Relaxed surfaces of GeHfO4 (I41/a)

Miller indices refer to the conventional cell with roughly a = 4.9 Å, c = 10.5 Å. A slab's termination, or an adsorbate's site, needn't be the most stable one. Unless it was free, the lattice is the bulk crystal's, which may come from another functional.

A (001) slab (4 Ge, 4 Hf and 16 O atoms), relaxed in r2SCAN:
24
Lattice="4.8542 0 0 0 4.8542 0 0 0 24.6102" pbc="T T F"
O 3.614 1.377 7.472
O 1.241 3.477 7.472
Ge 0 2.427 8.186
Hf 2.427 0 8.438
O 0.887 1.188 9.136
O 3.967 3.666 9.136
O 3.269 1.094 10.173
O 1.585 3.761 10.173
Hf 0 0 10.988
Ge 2.427 2.427 10.975
O 1.114 1.589 11.824
O 3.74 3.266 11.824
O 3.74 0.838 12.787
O 1.114 4.016 12.787
Ge 2.427 0 13.635
Hf 0 2.427 13.622
O 1.585 1.334 14.437
O 3.269 3.521 14.437
O 3.967 1.239 15.474
O 0.887 3.615 15.474
Hf 2.427 2.427 16.172
Ge 0 0 16.425
O 1.241 1.05 17.138
O 3.614 3.804 17.138
